Relaxed point defects in TiCa2O4 (Pbca)

Each is one defect in a periodic cell, named by the atoms that it adds and removes. Nearby atoms may have rearranged, and its site needn't be the most stable one. Unless it was free, the lattice is the bulk crystal's, which may come from another functional.

One O vacancy (Ca32O63Ti16, charge +2), loosely relaxed in r2SCAN:
111
Lattice="-10.8347 0 0 0 0 11.883 -5.4174 10.7805 0" pbc="T T T"
Ti -8.101 8.068 0.03
O -9.648 1.538 0.147
O -4.214 1.485 0.119
O -9.299 4.221 0.124
Ti -13.575 8.065 0.059
O -9.678 6.917 0.188
O -14.739 9.598 0.223
O -9.301 9.575 0.216
O -3.95 4.256 0.406
O -4.323 6.883 0.402
Ca -2.65 0.151 1.748
Ca -5.518 2.528 1.721
Ca -8.073 0.138 1.761
Ca -10.893 2.79 1.759
Ca -13.359 5.504 1.781
Ca -8.391 5.579 1.764
Ca -10.883 8.229 1.772
Ca -5.493 8.39 1.781
O -5.676 0.03 1.93
O -0.283 0.01 1.925
O -7.872 2.603 1.925
O -2.416 2.584 1.925
O -10.972 5.309 1.958
O -13.221 8.024 1.961
O -7.845 7.982 1.958
O -10.533 2.644 3.994
O -5.179 2.698 3.957
O -8.304 5.322 3.982
O -3.053 5.331 3.966
O -5.173 7.93 3.972
O -10.513 8.014 3.988
O -13.843 10.686 3.985
O -8.398 10.712 3.981
Ca -5.339 0.108 4.181
Ca -10.778 0.2 4.175
Ca -2.803 2.839 4.164
Ca -8.161 2.86 4.166
Ca -10.719 5.512 4.209
Ca -13.644 8.2 4.178
Ca -8.149 8.212 4.191
Ca -5.351 5.54 4.318
O -6.968 1.541 5.718
O -1.551 1.558 5.731
O -11.995 4.247 5.714
O -12.38 6.934 5.71
O -11.98 9.628 5.727
O -6.556 9.647 5.716
O -6.572 4.238 5.784
O -6.951 6.932 5.777
Ti -2.703 0.004 5.921
Ti -10.832 2.698 5.932
Ti -5.416 2.678 5.931
Ti -13.524 5.392 5.936
Ti -10.825 8.09 5.919
Ti -13.543 10.776 5.922
Ti -8.114 5.395 5.974
Ti -5.413 8.112 5.969
O -4.263 1.149 6.095
O -9.674 1.153 6.137
O -9.287 3.862 6.138
O -3.875 3.853 6.132
O -9.659 6.538 6.128
O -14.686 9.214 6.126
O -9.269 9.237 6.137
O -4.27 6.53 6.162
Ca -8.047 2.551 7.687
Ca -2.659 2.561 7.713
Ca -5.475 5.219 7.684
Ca -10.883 5.257 7.673
Ca -8.06 7.948 7.704
Ca -13.458 7.953 7.706
Ca -10.889 10.626 7.673
Ca -5.501 10.694 7.689
O -7.838 0.051 7.879
O -2.447 0.092 7.889
O -5.677 2.736 7.879
O -11.119 2.764 7.89
O -13.236 5.466 7.856
O -7.837 5.463 7.907
O -11.097 8.144 7.878
O -5.703 8.214 7.888
O -8.329 2.802 9.93
O -10.617 5.472 9.92
O -5.042 5.529 9.9
O -15.957 10.766 9.928
O -10.556 10.752 9.92
O -3.073 2.908 9.961
O -13.833 8.095 9.985
O -8.34 8.054 9.967
Ca -5.411 2.451 10.098
Ca -10.73 2.598 10.114
Ca -13.468 5.262 10.066
Ca -8.253 5.338 10.124
Ca -10.754 7.978 10.11
Ca -5.329 8.118 10.102
Ca -13.596 10.612 10.113
Ca -8.191 10.607 10.119
O -6.929 1.157 11.649
O -1.535 1.192 11.592
O -12.021 3.869 11.69
Ti -5.364 5.389 11.654
O -12.403 6.526 11.724
O -12.019 9.223 11.706
O -6.609 9.261 11.699
O -6.504 3.851 11.774
Ti -10.864 5.391 11.846
O -6.95 6.446 11.841
Ti -10.841 10.721 11.844
Ti -10.84 0.051 11.858
Ti -8.107 2.717 11.866
Ti -2.741 2.706 11.875

One Ca vacancy (Ca31O64Ti16, charge -2), loosely relaxed in r2SCAN:
111
Lattice="-10.8347 0 0 0 0 11.883 -5.4174 10.7805 0" pbc="T T T"
Ti -10.832 5.365 0.029
Ti -5.413 5.397 0.02
O -9.69 1.569 0.168
O -4.281 1.575 0.199
O -9.25 4.266 0.234
O -3.836 4.264 0.227
O -9.684 6.948 0.229
O -14.674 9.644 0.185
O -9.25 9.658 0.218
O -4.285 6.963 0.256
Ca -2.603 0.141 1.824
Ca -8.095 0.166 1.769
Ca -10.901 2.756 1.806
Ca -5.503 2.828 1.767
Ca -13.48 5.557 1.779
Ca -8.053 5.558 1.78
Ca -10.9 8.244 1.772
Ca -5.463 8.346 1.821
O -5.711 10.733 1.832
O -7.855 2.592 1.947
O -2.412 2.572 1.95
O -11.135 5.325 1.944
O -5.722 5.26 1.945
O -13.244 8.017 1.94
O -11.133 10.723 1.911
O -7.813 8.042 1.95
O -5.172 2.652 4
O -10.516 2.97 4.008
O -8.389 5.336 4.003
O -2.989 5.267 3.993
O -5.068 7.835 3.973
O -10.579 8.01 3.996
O -13.473 10.682 3.981
O -8.569 10.677 4.002
Ca -5.494 0.157 4.182
Ca -8.155 2.878 4.197
Ca -2.824 2.855 4.177
Ca -10.762 5.449 4.194
Ca -5.352 5.47 4.191
Ca -13.573 8.231 4.17
Ca -8.231 8.208 4.191
O -1.598 1.588 5.713
O -12.414 6.942 5.734
O -6.969 6.939 5.726
O -6.642 9.565 5.727
O -6.968 1.564 5.777
Ti -10.846 2.641 5.841
O -6.577 4.249 5.766
O -12.005 4.251 5.801
Ti -5.422 8.103 5.834
O -11.975 9.615 5.819
Ti -8.105 10.769 5.849
Ti -13.595 10.774 5.857
Ti -5.424 2.678 5.996
Ti -13.543 5.392 5.968
Ti -8.133 5.386 5.981
Ti -10.84 8.085 5.959
O -9.626 1.205 6.103
O -9.693 6.523 6.147
O -14.685 9.226 6.081
O -4.285 1.143 6.164
O -3.869 3.833 6.177
O -9.268 3.863 6.207
O -4.267 6.519 6.155
O -9.294 9.217 6.175
Ca -5.475 10.644 7.618
Ca -8.108 2.481 7.699
Ca -2.606 2.52 7.688
Ca -10.898 5.196 7.7
Ca -5.477 5.276 7.707
Ca -13.505 7.969 7.687
Ca -7.988 7.996 7.682
Ca -10.919 10.608 7.696
O -7.864 0.045 7.886
O -2.408 0.071 7.863
O -11.103 2.735 7.87
O -5.736 2.796 7.916
O -13.262 5.486 7.908
O -7.81 5.542 7.911
O -11.141 8.113 7.911
O -5.637 8.168 7.866
O -10.54 0.072 9.876
O -5.109 0.086 9.93
O -8.428 2.8 9.934
O -2.999 2.808 9.932
O -13.826 8.129 9.944
O -8.429 8.146 9.934
O -10.546 5.441 9.95
O -5.115 5.48 9.956
Ca -10.787 2.518 10.088
Ca -5.347 2.544 10.116
Ca -2.767 5.246 10.118
Ca -8.194 5.253 10.116
Ca -10.779 7.879 10.111
Ca -5.333 7.941 10.093
Ca -13.634 10.621 10.097
Ca -8.178 10.603 10.08
O -6.988 1.133 11.649
O -1.582 1.135 11.61
O -6.559 9.205 11.617
O -11.959 3.806 11.698
O -6.554 3.823 11.665
O -12.399 6.517 11.68
O -6.99 6.516 11.685
O -11.963 9.209 11.657
Ti -0.016 0.004 11.875
Ti -8.129 2.697 11.864
Ti -2.709 2.686 11.876
Ti -13.541 8.088 11.879
Ti -8.116 8.091 11.878
Ti -10.827 10.777 11.875

One Ti vacancy (Ca32O64Ti15, charge -4), loosely relaxed in r2SCAN:
111
Lattice="-10.8347 0 0 0 0 11.883 -5.4174 10.7805 0" pbc="T T T"
Ti -10.843 5.327 0.028
Ti -13.539 8.1 0.084
Ti -8.09 8.061 0.059
O -9.553 1.576 0.176
O -4.314 1.591 0.193
O -9.195 4.309 0.15
O -3.841 4.331 0.175
O -9.744 6.931 0.274
O -4.325 7.018 0.289
O -14.566 9.584 0.311
O -9.299 9.633 0.271
Ca -2.478 0.146 1.664
Ca -8.179 0.298 1.713
Ca -10.975 2.477 1.726
Ca -5.46 2.889 1.72
Ca -5.435 8.694 1.67
Ca -13.467 5.487 1.759
Ca -8.036 5.472 1.763
Ca -10.851 8.295 1.759
O -2.481 2.647 1.924
O -11.132 5.175 1.943
O -11.21 10.733 1.938
O -7.791 2.69 1.959
O -5.72 5.221 1.959
O -13.131 7.884 2.005
O -7.829 7.999 1.992
O -0.326 0.136 2.258
O -5.121 2.638 4.008
O -2.995 5.249 4.009
O -8.45 5.265 4.014
O -10.519 7.937 3.999
O -5.07 8.05 3.975
O -8.549 10.726 3.985
O -13.747 10.755 4.014
Ca -5.46 0.25 4.129
O -10.527 2.665 4.051
Ca -2.784 2.817 4.144
Ca -10.773 5.455 4.129
Ca -5.343 5.58 4.107
Ca -13.58 8.302 4.147
Ca -8.189 2.846 4.164
Ca -8.186 8.274 4.151
Ca -10.668 0.143 4.311
O -1.539 1.508 5.726
O -6.965 1.585 5.732
O -6.538 4.288 5.709
O -6.99 6.944 5.652
O -12.434 6.968 5.697
O -11.962 9.633 5.708
O -6.633 9.594 5.656
O -11.964 4.262 5.762
Ti -8.125 5.388 5.94
Ti -2.708 5.389 5.94
Ti -10.831 8.039 5.913
Ti -5.423 8.073 5.9
Ti -8.186 10.774 5.868
Ti -8.065 0.004 6.012
Ti -10.828 2.704 5.978
Ti -5.419 2.737 5.966
O -4.288 6.515 6.116
O -9.287 9.192 6.149
O -4.29 1.143 6.174
O -9.618 1.184 6.223
O -9.261 3.834 6.226
O -3.817 3.809 6.183
O -9.713 6.489 6.171
O -14.712 9.27 6.154
Ca -5.583 10.632 7.569
Ca -8.065 2.506 7.729
Ca -2.67 2.476 7.732
Ca -8.062 7.93 7.715
Ca -13.466 7.962 7.735
Ca -10.908 5.197 7.772
Ca -5.477 5.321 7.751
O -5.724 8.11 7.828
Ca -10.79 10.526 7.751
O -2.502 0.023 7.864
O -7.705 0.051 7.896
O -11.18 2.727 7.905
O -5.732 2.84 7.88
O -13.257 5.529 7.871
O -7.801 5.511 7.866
O -11.129 8.138 7.872
O -15.933 10.643 9.624
O -5.034 0.044 9.939
O -8.424 2.777 9.888
O -3.117 2.892 9.874
O -10.531 5.555 9.922
O -5.117 5.608 9.938
O -8.455 8.085 9.92
O -13.774 8.134 9.955
Ca -5.399 2.48 10.12
Ca -8.216 5.304 10.118
Ca -2.782 5.288 10.121
Ca -10.816 2.087 10.211
Ca -10.786 7.888 10.159
Ca -5.28 8.293 10.151
Ca -8.06 10.479 10.167
Ca -13.781 10.632 10.22
O -6.95 1.143 11.606
O -1.681 1.194 11.575
O -11.926 3.76 11.592
O -6.505 3.845 11.602
O -12.407 6.446 11.702
O -7.054 6.467 11.73
O -11.933 9.186 11.685
O -6.695 9.198 11.705
Ti -8.159 2.716 11.821
Ti -2.711 2.677 11.795
Ti -5.406 5.448 11.854
Ti -10.833 10.778 11.877

One interstitial O atom (Ca32O65Ti16, charge -2), loosely relaxed in r2SCAN:
113
Lattice="-10.8347 0 0 0 0 11.883 -5.4174 10.7805 0" pbc="T T T"
O -4.22 6.96 0.012
Ti -5.43 0.015 0.069
O -7.029 1.178 0.144
Ti -10.825 5.352 0.08
O -14.718 9.608 0.15
O -4.31 1.556 0.168
O -3.827 4.279 0.173
O -9.674 6.885 0.192
O -9.311 9.628 0.155
O -9.287 4.132 0.386
Ti -8.122 2.625 0.779
Ca -2.699 0.095 1.74
Ca -11.023 2.616 1.71
Ca -13.576 5.648 1.722
Ca -5.457 8.156 1.685
Ca -5.117 3.011 1.785
Ca -7.941 5.592 1.759
Ca -10.908 8.137 1.76
Ca -13.388 10.488 1.834
O -2.546 2.571 1.906
O -11.224 5.397 1.941
O -5.48 5.621 1.888
O -13.312 8.004 1.944
O -7.85 8.024 1.9
O -5.794 10.707 1.858
O -11.016 10.558 2.007
O -8.932 1.725 2.197
O -7.239 3.454 2.207
O -4.921 2.589 4
O -10.842 2.776 3.99
O -2.957 5.374 3.999
O -8.473 5.489 3.988
O -10.54 7.988 4.01
O -5.185 8.048 3.984
O -8.397 10.644 3.995
Ca -10.694 0.082 4.059
Ca -8.295 2.82 4.057
Ca -8.159 8.18 4.143
O -13.793 10.399 4.05
Ca -5.324 0.098 4.193
Ca -2.61 2.914 4.153
Ca -10.822 5.484 4.176
Ca -5.336 5.59 4.153
Ca -13.681 8.069 4.202
O -6.962 1.532 5.561
O -6.572 4.226 5.642
O -6.97 6.929 5.741
O -6.513 9.689 5.716
O -1.599 1.556 5.771
Ti -5.386 2.666 5.841
O -11.999 4.28 5.827
O -12.371 6.944 5.762
O -11.928 9.63 5.83
Ti -10.859 2.68 5.927
Ti -8.13 5.377 5.88
Ti -10.799 8.062 5.927
Ti -13.517 10.739 5.918
Ti -8.128 10.756 5.913
O -9.677 1.151 5.98
O -9.302 3.837 6.049
Ti -2.709 5.389 5.997
Ti -5.44 8.112 5.99
O -4.291 1.082 6.148
O -3.843 3.849 6.148
O -4.264 6.551 6.132
O -9.22 9.169 6.132
O -9.687 6.507 6.19
O -14.698 9.213 6.244
Ca -7.983 2.592 7.556
Ca -2.699 2.499 7.704
Ca -10.877 5.247 7.726
Ca -5.504 5.216 7.653
Ca -8.141 7.834 7.731
Ca -13.379 7.988 7.691
Ca -10.897 10.626 7.742
Ca -5.512 10.719 7.662
O -7.833 0.145 7.844
O -5.659 2.745 7.808
O -2.469 0.076 7.887
O -11.125 2.706 7.866
O -7.846 5.378 7.86
O -13.241 5.526 7.913
O -11.049 8.119 7.925
O -5.808 8.136 7.865
O -8.248 2.665 9.721
O -3.101 2.792 9.903
O -5.135 5.433 9.86
O -13.749 8.17 9.869
O -8.503 8.222 9.909
O -16.017 10.624 9.854
O -5.299 0.133 9.981
O -10.463 5.263 9.963
Ca -5.547 2.543 10.106
Ca -10.555 2.774 10.077
Ca -2.803 5.263 10.116
Ca -5.308 8.085 10.054
Ca -8.255 10.611 10.099
Ca -8.238 0.274 10.155
Ca -8.116 4.959 10.154
Ca -10.796 7.92 10.165
O -1.635 1.102 11.616
O -12.346 6.527 11.61
O -6.991 6.526 11.586
O -6.603 9.185 11.634
O -11.988 3.789 11.675
O -6.536 3.873 11.702
Ti -13.555 8.108 11.739
O -11.995 9.237 11.737
Ti -10.843 0.026 11.799
O -9.769 1.525 11.776
Ti -2.715 2.679 11.77
Ti -5.43 5.375 11.773
Ti -8.111 8.076 11.816

One interstitial O atom (Ca32O65Ti16, charge -1, atomic moments summing to 0.9 μB), loosely relaxed in r2SCAN:
113
Lattice="-10.8347 0 0 0 0 11.883 -5.4174 10.7805 0" pbc="T T T"
O -7.002 1.135 0.005
Ti -10.833 5.374 0.045
Ti -10.819 10.776 0.037
O -4.238 6.95 0.083
O -4.293 1.548 0.166
O -3.851 4.261 0.182
O -9.691 6.908 0.187
O -14.708 9.618 0.156
O -9.283 9.626 0.181
O -9.291 4.174 0.265
Ti -8.1 2.648 0.366
Ca -2.666 0.124 1.75
Ca -10.979 2.697 1.716
Ca -13.545 5.615 1.732
Ca -5.47 8.148 1.724
Ca -5.142 2.968 1.785
Ca -7.987 5.557 1.766
Ca -10.9 8.168 1.767
Ca -13.386 10.554 1.813
O -2.536 2.586 1.91
O -11.181 5.343 1.933
O -5.554 5.515 1.915
O -13.293 8.023 1.941
O -7.853 7.999 1.928
O -5.726 10.755 1.884
O -11.033 10.595 1.986
O -8.788 1.907 2.055
O -7.343 3.323 2.073
O -4.971 2.6 3.999
O -10.76 2.741 3.997
O -8.461 5.38 3.997
O -2.958 5.371 3.995
O -10.542 7.978 4.005
O -5.181 8.041 3.993
O -13.825 10.495 4.029
O -8.389 10.66 3.993
Ca -10.745 0.065 4.114
Ca -8.294 2.848 4.123
Ca -5.323 0.116 4.183
Ca -2.64 2.899 4.161
Ca -10.811 5.479 4.175
Ca -5.333 5.586 4.172
Ca -13.672 8.115 4.198
Ca -8.167 8.194 4.159
O -6.98 1.548 5.606
O -6.569 4.23 5.664
O -6.978 6.923 5.741
O -6.543 9.663 5.737
O -1.586 1.548 5.763
O -12.003 4.264 5.806
O -12.38 6.941 5.759
O -11.951 9.632 5.792
Ti -10.853 2.676 5.943
Ti -5.401 2.674 5.86
Ti -8.13 5.373 5.914
Ti -10.816 8.064 5.922
Ti -13.529 10.755 5.917
Ti -8.137 10.759 5.924
O -9.691 1.14 6.026
Ti -2.713 5.386 5.985
Ti -5.437 8.101 5.993
O -4.29 1.098 6.145
O -9.291 3.821 6.113
O -3.851 3.846 6.15
O -4.269 6.544 6.137
O -9.247 9.186 6.131
O -9.683 6.511 6.174
O -14.699 9.215 6.217
Ca -2.691 2.499 7.702
Ca -7.997 2.575 7.656
Ca -5.495 5.214 7.672
Ca -10.9 5.256 7.708
Ca -8.125 7.866 7.721
Ca -13.405 7.978 7.695
Ca -10.897 10.62 7.725
Ca -5.519 10.694 7.675
O -5.674 2.75 7.831
O -7.839 0.135 7.86
O -2.466 0.069 7.886
O -11.123 2.712 7.883
O -7.844 5.384 7.878
O -13.259 5.514 7.907
O -11.065 8.129 7.911
O -5.784 8.135 7.874
O -8.243 2.679 9.897
O -3.079 2.79 9.905
O -10.511 5.314 9.939
O -5.138 5.459 9.887
O -13.78 8.164 9.887
O -8.449 8.186 9.926
O -16.04 10.621 9.873
O -5.218 0.084 9.962
Ca -8.254 0.133 10.131
Ca -5.491 2.518 10.099
Ca -10.608 2.776 10.088
Ca -8.139 5.076 10.138
Ca -2.801 5.257 10.112
Ca -10.774 7.941 10.14
Ca -5.331 8.065 10.077
Ca -8.218 10.595 10.095
O -1.613 1.109 11.626
O -12.368 6.527 11.627
O -6.99 6.52 11.628
O -11.999 3.808 11.67
O -6.56 3.857 11.664
O -11.986 9.221 11.717
O -6.588 9.194 11.695
Ti -0.009 0.016 11.816
O -9.745 1.53 11.78
Ti -2.704 2.681 11.779
Ti -5.422 5.389 11.799
Ti -13.552 8.106 11.767
Ti -8.114 8.071 11.858

One interstitial Ca atom (Ca33O64Ti16, charge +2), relaxed in r2SCAN:
113
Lattice="-10.8347 0 0 0 0 11.883 -5.4174 10.7805 0" pbc="T T T"
O -9.762 1.585 0.033
Ti -8.152 8.035 0.017
O -14.727 9.661 0.02
O -9.261 4.276 0.108
Ti -5.434 5.321 0.059
O -4.326 1.598 0.228
O -9.677 6.934 0.185
O -4.239 6.947 0.16
O -9.316 9.632 0.164
O -3.771 4.345 0.385
Ca -2.629 0.098 1.731
Ca -5.983 2.162 1.723
Ca -8.1 5.478 1.749
Ca -13.294 5.943 1.674
Ca -5.487 8.219 1.718
Ca -10.911 8.287 1.714
Ca -10.881 2.746 1.769
Ca -13.613 10.695 1.768
O -11.078 5.365 1.909
O -7.849 8.053 1.928
O -13.298 8.207 1.891
O -11.186 10.656 1.932
O -5.611 10.722 1.875
O -8.176 2.546 1.951
O -2.404 2.548 2.003
O -5.717 5.437 2.014
Ca -4.088 3.95 2.624
O -5.155 2.433 3.842
O -3.107 5.525 3.847
O -10.752 2.488 4.046
O -8.382 5.271 3.982
O -10.535 8.037 3.958
O -5.233 8.161 3.998
O -13.889 10.699 4.036
O -8.256 10.767 4.005
Ca -10.73 5.525 4.147
Ca -10.812 0.01 4.181
Ca -8.353 2.728 4.191
Ca -5.619 5.842 4.233
Ca -13.699 8.223 4.179
Ca -8.152 8.282 4.169
Ca -10.701 10.775 4.182
Ca -2.455 2.384 4.284
O -12.02 4.237 5.629
O -6.968 1.552 5.693
O -6.528 4.24 5.689
O -12.397 6.89 5.679
O -7.014 6.947 5.733
O -12.026 9.594 5.74
Ti -5.42 2.682 5.822
O -3.803 3.756 5.838
Ti -2.748 5.333 5.794
O -6.617 9.597 5.825
Ti -8.146 5.369 5.94
Ti -10.867 8.045 5.883
Ti -8.123 0.004 5.962
O -1.511 1.447 6.036
Ti -10.837 2.679 6.041
Ti -5.441 8.107 6.042
O -4.261 1.117 6.096
O -9.291 3.819 6.117
O -9.693 6.501 6.119
O -4.292 6.545 6.082
O -9.329 9.211 6.089
Ti -8.159 10.727 6.062
O -9.659 1.181 6.218
O -14.739 9.253 6.226
Ca -13.484 7.872 7.634
Ca -7.953 2.615 7.655
Ca -2.786 2.665 7.716
Ca -5.445 5.248 7.693
Ca -11.019 5.309 7.659
Ca -8.132 7.915 7.683
Ca -10.874 10.606 7.688
Ca -5.557 10.669 7.68
O -5.544 2.812 7.798
O -13.429 5.357 7.8
O -7.76 0.142 7.874
O -11.223 2.928 7.898
O -7.806 5.392 7.853
O -11.124 8.067 7.853
O -5.76 8.063 7.912
O -7.975 10.698 7.943
O -13.922 8.087 9.83
O -10.649 0.142 9.86
O -5.104 0.167 9.908
O -8.314 2.767 9.896
O -10.571 5.442 9.89
O -8.394 8.069 9.925
O -3.06 2.87 9.992
O -5.198 5.307 9.998
Ca -13.691 10.769 10.049
Ca -10.798 2.635 10.066
Ca -5.424 2.622 10.104
Ca -8.198 5.303 10.082
Ca -2.822 5.265 10.116
Ca -10.751 7.852 10.079
Ca -5.465 7.863 10.127
Ca -8.165 10.549 10.133
O -12.01 9.25 11.503
O -12.351 6.605 11.595
O -6.609 9.245 11.639
O -7.026 1.132 11.721
O -1.625 1.146 11.668
O -11.985 3.835 11.695
O -6.952 6.527 11.701
Ti -13.604 8.135 11.675
Ti -10.854 10.73 11.74
Ti -0.056 0.003 11.797
Ti -8.228 2.673 11.829
Ti -10.848 5.355 11.84
Ti -2.752 2.681 11.871
O -6.555 3.784 11.877

One interstitial Ti atom (Ca32O64Ti17, charge +4), loosely relaxed in r2SCAN:
113
Lattice="-10.8347 0 0 0 0 11.883 -5.4174 10.7805 0" pbc="T T T"
Ti -8.153 2.642 0.049
O -9.618 6.944 0.042
O -6.655 3.825 0.115
Ti -5.433 5.345 0.14
O -4.208 6.919 0.123
O -9.191 9.657 0.06
O -14.611 9.734 0.221
O -9.317 4.216 0.295
O -3.92 4.23 0.263
O -9.814 1.645 0.494
Ca -5.463 2.48 1.749
Ca -11.168 3.284 1.722
Ca -13.505 5.65 1.726
Ca -8.101 5.662 1.724
Ca -10.78 8.045 1.74
Ca -12.899 10.366 1.675
Ca -2.662 0.065 1.77
Ca -5.48 8.165 1.758
O -2.521 2.577 1.917
O -11.117 5.546 1.917
O -13.217 8.02 1.931
O -7.908 8.078 1.886
O -10.739 10.771 1.94
O -5.714 5.626 1.975
O -5.643 10.743 2.031
O -7.896 2.121 2.075
Ti -9.549 1.117 2.458
O -10.294 2.266 3.609
O -14.16 10.693 3.611
O -3.042 5.312 3.934
O -5.231 2.604 3.981
O -8.383 5.34 3.966
O -10.482 8.097 4.008
O -5.299 8.128 4.034
O -8.217 10.623 4.056
Ca -2.86 2.762 4.165
Ca -7.993 2.98 4.211
Ca -5.393 5.497 4.184
Ca -10.746 5.677 4.178
Ca -13.707 8.196 4.178
Ca -8.131 8.195 4.186
Ca -10.586 10.774 4.204
Ca -5.658 10.625 4.387
O -11.971 4.172 5.543
O -12.118 9.629 5.601
O -7.04 1.516 5.732
O -1.53 1.541 5.68
O -12.363 6.887 5.671
O -6.607 4.201 5.753
Ti -2.691 5.343 5.822
O -6.944 6.849 5.786
Ti -5.432 2.687 5.917
Ti -10.886 8.127 5.938
O -9.318 3.799 6.01
Ti -8.161 5.393 5.952
Ti -5.415 8.009 5.986
O -6.699 9.492 6.027
Ti -8.167 0.026 6.069
Ti -2.714 0.012 6.057
O -9.767 1.09 6.111
O -4.249 1.167 6.092
Ti -10.863 2.665 6.08
O -3.902 3.839 6.076
O -4.226 6.53 6.058
O -9.654 6.587 6.149
O -14.759 9.253 6.114
O -9.394 9.329 6.237
Ca -8.026 7.955 7.641
Ca -10.93 10.72 7.642
Ca -2.722 2.638 7.708
Ca -8.025 2.719 7.716
Ca -5.474 5.249 7.672
Ca -10.955 5.353 7.67
Ca -13.567 7.848 7.679
O -13.3 5.387 7.828
O -11.239 8.121 7.839
Ca -5.44 10.552 7.783
O -7.888 0.089 7.87
O -2.363 0.242 7.92
O -5.685 2.693 7.878
O -11.126 2.837 7.873
O -7.895 5.288 7.876
O -5.595 7.999 7.925
O -10.581 10.674 9.847
O -2.992 2.849 9.919
O -10.469 5.341 9.883
O -8.295 8.188 9.856
O -13.878 8.252 9.908
O -10.435 0.255 9.98
O -5.278 5.269 9.963
Ca -10.701 8.089 10.042
Ca -10.8 2.656 10.145
O -8.374 2.696 10.053
Ca -5.378 2.763 10.137
Ca -2.86 5.213 10.11
Ca -8.123 5.253 10.135
Ca -5.426 7.765 10.126
Ca -13.52 10.662 10.118
Ca -8.177 10.706 10.084
O -12.344 6.6 11.51
O -6.934 6.566 11.65
O -6.922 1.125 11.715
O -1.538 1.168 11.655
O -12.071 3.953 11.661
Ti -10.82 5.466 11.72
O -11.926 9.23 11.733
O -6.475 9.252 11.664
Ti -10.729 10.754 11.722
Ti -2.726 2.678 11.848
Ti -13.556 8.074 11.762
Ti -8.078 8.105 11.8
Ti -16.221 10.772 11.793
O -4.258 1.552 11.867

O in place of one Ca atom (Ca31O65Ti16, charge +2), loosely relaxed in r2SCAN:
112
Lattice="-10.8347 0 0 0 0 11.883 -5.4174 10.7805 0" pbc="T T T"
Ti -5.416 5.36 0.005
Ti -8.108 8.115 0.005
Ti -2.685 2.672 0.07
O -14.691 9.665 0.145
Ti -10.811 10.776 0.068
O -9.299 4.239 0.216
O -4.229 6.897 0.157
O -9.644 6.961 0.158
O -9.718 1.507 0.29
O -4.249 1.53 0.252
O -3.87 4.197 0.261
O -9.256 9.66 0.262
Ca -8.07 0.135 1.648
Ca -2.507 0.06 1.783
Ca -5.53 2.819 1.767
Ca -10.835 2.95 1.78
Ca -13.464 5.535 1.76
Ca -8.087 5.573 1.776
Ca -5.451 8.024 1.791
Ca -10.926 8.17 1.78
O -11.089 5.412 1.942
O -5.718 5.375 1.94
O -13.321 8.026 1.942
O -2.32 2.547 1.967
O -7.898 2.594 1.971
O -7.817 8.019 1.956
O -11.216 10.705 1.969
O -5.419 10.494 2.54
O -10.327 0.216 3.684
O -14.422 10.646 3.837
O -8.463 10.695 3.948
O -5.119 2.752 3.967
O -10.552 2.917 4.025
O -8.389 5.41 4.032
O -2.971 5.352 4.002
O -5.125 7.823 4.026
O -10.555 7.931 3.996
Ca -5.33 0.147 4.171
Ca -2.759 2.837 4.181
Ca -8.193 2.987 4.201
Ca -5.359 5.411 4.207
Ca -10.769 5.501 4.223
Ca -13.635 8.049 4.206
Ca -8.213 8.135 4.195
O -12.164 9.602 5.444
O -6.987 1.473 5.516
O -6.675 9.533 5.748
Ti -2.684 0.011 5.799
O -1.548 1.536 5.776
O -12.063 4.194 5.775
O -6.663 4.185 5.783
O -12.378 6.891 5.797
O -6.957 6.911 5.832
Ti -10.833 2.645 5.916
Ti -5.444 2.674 5.908
Ti -10.878 8.118 5.921
Ti -5.421 8.091 5.9
Ti -8.154 5.443 6.018
Ti -2.726 5.363 5.967
Ti -8.121 0.003 6.09
O -4.241 1.192 6.054
O -3.942 3.874 6.15
O -9.388 9.311 6.085
O -9.584 1.247 6.229
O -9.363 3.932 6.173
O -9.676 6.62 6.228
O -4.244 6.555 6.187
O -14.721 9.268 6.172
Ca -5.578 10.669 7.571
Ca -2.658 2.557 7.686
Ca -8.07 2.669 7.697
Ca -10.926 5.227 7.681
Ca -5.489 5.239 7.689
Ca -13.546 7.872 7.712
Ca -8.036 8.12 7.68
Ca -10.726 10.686 7.703
O -7.687 0.096 7.844
O -2.514 0.021 7.873
O -5.718 2.646 7.86
O -11.146 2.785 7.888
O -13.287 5.418 7.925
O -7.841 5.393 7.936
O -5.666 8.182 7.904
O -11.208 8.315 7.853
O -10.462 0.117 9.805
O -10.556 5.433 9.929
O -5.14 5.373 9.942
O -13.827 8.182 9.931
O -5.181 0.064 9.971
O -8.443 2.749 9.958
O -2.949 2.672 9.979
O -8.339 8.263 9.959
Ca -5.339 2.557 10.127
Ca -10.789 2.7 10.097
Ca -2.782 5.206 10.15
Ca -8.192 5.265 10.145
Ca -5.373 7.873 10.116
Ca -10.752 7.989 10.082
Ca -13.404 10.589 10.063
Ca -8.266 10.74 10.123
Ti -10.742 0.009 11.567
O -1.486 1.102 11.729
O -6.972 1.159 11.691
O -6.6 3.835 11.707
O -12.011 3.876 11.718
O -12.373 6.559 11.661
O -6.937 6.572 11.665
O -11.978 9.227 11.688
O -6.488 9.291 11.839
Ti -8.14 2.689 11.876
Ti -10.83 5.426 11.874
Ti -13.541 8.079 11.863
